Relaxed structures: I4/mmm NbPd3(112) on Cmce KO(111)

3 cells of NbPd3(112) on 2 of KO(111), with [11-1] along [1-10]; the film is strained by −0.7% and −3.5% in the plane and +1.7% along its normal. The learned potential PET-MAD placed the film on the substrate, for up to three pairs of terminations. DFT then relaxed up to 6 Å on each side of the interface, with the rest of the substrate held and the rest of the film rigid, and the same atoms of each slab alone.

The interface (40 K, 18 Nb, 40 O and 54 Pd atoms), relaxed in r2SCAN+rVV10:
152
Lattice="4.8002 0 0 -0.3499 16.0341 0 0 0 46.08" pbc="T T F"
K 3.811 3.9 6.893
K 3.636 11.917 6.893
O 1.415 4.815 7.449
K 2.187 7.412 7.406
O 1.24 12.832 7.449
K 2.012 15.429 7.406
O 3.83 1.532 8.039
O 3.655 9.549 8.039
O 4.706 0.316 8.183
O 4.531 8.333 8.183
K 1.42 2.437 8.705
O 2.272 5.035 8.677
K 1.245 10.454 8.705
O 2.096 13.052 8.677
K -0.103 5.983 9.398
K -0.278 14 9.398
K 3.908 1.014 10.622
K 3.733 9.031 10.622
O 1.521 1.936 11.319
K 2.344 4.49 11.313
O 1.346 9.953 11.319
K 2.169 12.507 11.313
O 3.834 6.648 11.842
O 3.659 14.665 11.842
O -0.083 5.428 11.994
O -0.258 13.444 11.994
O 2.404 2.13 12.524
K 1.424 7.585 12.53
O 2.229 10.146 12.524
K 1.249 15.602 12.53
K 0.014 3.055 13.228
K -0.161 11.072 13.228
K 3.911 6.15 14.452
K 3.736 14.167 14.452
K 2.502 1.62 15.149
K 2.327 9.637 15.149
O 1.521 7.075 15.155
O 1.346 15.092 15.155
O 4.009 3.777 15.686
O 3.834 11.794 15.686
O 0.092 2.557 15.837
O -0.083 10.574 15.837
K 1.599 4.715 16.373
O 2.404 7.276 16.368
K 1.424 12.732 16.373
O 2.229 15.293 16.368
K 0.189 0.185 17.071
K 0.014 8.202 17.071
K 4.086 3.279 18.295
K 3.911 11.296 18.295
O 1.696 4.205 18.998
K 2.502 6.767 18.993
O 1.521 12.222 18.998
K 2.327 14.784 18.993
O 4.184 0.907 19.529
O 4.009 8.924 19.529
O 0.087 7.713 19.649
O -0.091 15.731 19.674
O 2.573 4.403 20.201
K 1.585 9.862 20.21
O 2.403 12.421 20.195
K 1.758 1.847 20.262
K 0.187 5.342 20.846
K 0.016 13.35 20.854
K 4.022 8.337 22.103
K 4.219 0.333 22.178
O 1.614 9.283 22.807
O 1.828 1.265 22.924
K 2.656 3.937 22.911
K 2.449 11.951 22.859
O 4.199 6.033 23.295
O 4.033 14.026 23.272
O 0.271 4.878 23.396
O 0.048 12.844 23.439
O 2.555 9.555 23.902
O 2.749 1.532 24.043
K 1.673 6.999 24.327
K 1.5 14.947 24.398
K 0.323 2.523 24.691
K 0.117 10.392 24.658
Pd 2.623 9.107 27.546
Pd 2.752 3.759 27.568
Pd 2.532 14.446 27.591
Pd 0.392 2.429 27.735
Pd 0.369 5.078 27.672
Pd 0.276 7.769 27.669
Pd 0.23 10.419 27.735
Pd 0.172 13.112 27.654
Pd 0.13 15.771 27.663
Nb 2.797 1.094 27.79
Nb 2.571 11.779 27.846
Nb 2.709 6.431 27.858
Nb 1.24 3.775 29.877
Nb 1.125 9.111 29.871
Nb 1.003 14.463 29.853
Pd 1.265 1.095 29.985
Pd 3.635 2.447 29.994
Pd 3.578 5.108 29.987
Pd 1.146 6.448 29.983
Pd 3.529 7.798 29.991
Pd 3.451 10.454 29.996
Pd 1.026 11.801 29.993
Pd 3.409 13.14 29.985
Pd 3.339 15.802 29.969
Nb 4.534 1.131 32.289
Pd 2.1 2.467 32.262
Pd 4.486 3.803 32.272
Pd 2.056 5.136 32.271
Nb 4.418 6.477 32.297
Pd 1.986 7.812 32.262
Pd 4.371 9.149 32.274
Pd 1.938 10.481 32.272
Nb 4.299 11.824 32.298
Pd 1.87 13.159 32.263
Pd 4.255 14.496 32.263
Pd 1.825 15.826 32.265
Pd 3.011 1.151 34.558
Pd 0.584 2.49 34.557
Nb 2.952 3.824 34.558
Pd 0.52 5.157 34.559
Pd 2.894 6.496 34.558
Pd 0.468 7.835 34.557
Nb 2.835 9.168 34.558
Pd 0.403 10.502 34.559
Pd 2.777 11.841 34.558
Pd 0.351 13.18 34.557
Nb 2.719 14.513 34.558
Pd 0.287 15.847 34.559
Pd 3.839 2.506 36.834
Pd 3.788 5.184 36.837
Pd 3.723 7.851 36.834
Pd 3.672 10.529 36.837
Pd 3.606 13.196 36.834
Pd 3.555 15.874 36.837
Nb 1.455 1.18 36.938
Pd 1.43 3.846 36.851
Nb 1.338 6.524 36.938
Pd 1.313 9.191 36.851
Nb 1.221 11.869 36.938
Pd 1.196 14.536 36.851
Nb 4.699 3.863 38.979
Nb 4.583 9.208 38.979
Nb 4.466 14.552 38.979
Pd 2.29 2.532 39.145
Pd 2.212 5.213 39.135
Pd 2.173 7.877 39.145
Pd 2.096 10.558 39.135
Pd 2.056 13.221 39.145
Pd 1.979 15.902 39.135
Pd 4.728 1.192 39.233
Pd 4.611 6.537 39.233
Pd 4.495 11.882 39.233

The strained slab of I4/mmm NbPd3(112) alone (18 Nb and 54 Pd atoms), relaxed in r2SCAN+rVV10:
72
Lattice="4.8002 0 0 -0.3499 16.0341 0 0 0 25.6" pbc="T T F"
Pd 2.753 3.757 6.973
Pd 2.636 9.101 6.973
Pd 2.52 14.446 6.973
Pd 0.406 2.425 7.065
Pd 0.37 5.07 7.068
Pd 0.289 7.769 7.065
Pd 0.254 10.414 7.068
Pd 0.173 13.114 7.065
Pd 0.137 15.759 7.068
Nb 2.818 1.088 7.217
Nb 2.701 6.433 7.217
Nb 2.585 11.777 7.216
Nb 1.241 3.769 9.247
Nb 1.124 9.114 9.247
Nb 1.008 14.459 9.247
Pd 1.27 1.1 9.362
Pd 3.647 2.446 9.377
Pd 3.579 5.107 9.371
Pd 1.153 6.444 9.363
Pd 3.53 7.791 9.377
Pd 3.462 10.452 9.371
Pd 1.036 11.789 9.362
Pd 3.413 13.135 9.377
Pd 3.346 15.796 9.371
Pd 2.11 2.465 11.647
Pd 1.994 7.809 11.647
Pd 1.877 13.154 11.647
Nb 4.545 1.129 11.675
Pd 4.497 3.801 11.653
Pd 2.065 5.133 11.653
Nb 4.428 6.473 11.675
Pd 4.38 9.146 11.653
Pd 1.949 10.478 11.653
Nb 4.311 11.818 11.675
Pd 4.263 14.49 11.653
Pd 1.832 15.822 11.653
Pd 3.025 1.147 13.941
Pd 0.599 2.486 13.94
Nb 2.967 3.819 13.941
Pd 0.535 5.153 13.941
Pd 2.909 6.492 13.941
Pd 0.482 7.831 13.94
Nb 2.85 9.164 13.941
Pd 0.418 10.498 13.941
Pd 2.792 11.836 13.941
Pd 0.366 13.175 13.94
Nb 2.734 14.509 13.941
Pd 0.302 15.843 13.941
Pd 3.854 2.502 16.216
Pd 1.444 3.842 16.234
Pd 3.803 5.18 16.219
Pd 3.738 7.847 16.216
Pd 1.328 9.187 16.234
Pd 3.687 10.525 16.219
Pd 3.621 13.192 16.216
Pd 1.211 14.531 16.234
Pd 3.57 15.87 16.219
Nb 1.469 1.176 16.32
Nb 1.353 6.52 16.32
Nb 1.236 11.865 16.32
Nb 4.714 3.859 18.362
Nb 4.598 9.203 18.362
Nb 4.481 14.548 18.362
Pd 2.304 2.528 18.528
Pd 2.227 5.209 18.517
Pd 2.188 7.872 18.528
Pd 2.11 10.553 18.517
Pd 2.071 13.217 18.528
Pd 1.994 15.898 18.517
Pd 4.743 1.188 18.616
Pd 4.626 6.533 18.616
Pd 4.51 11.877 18.616
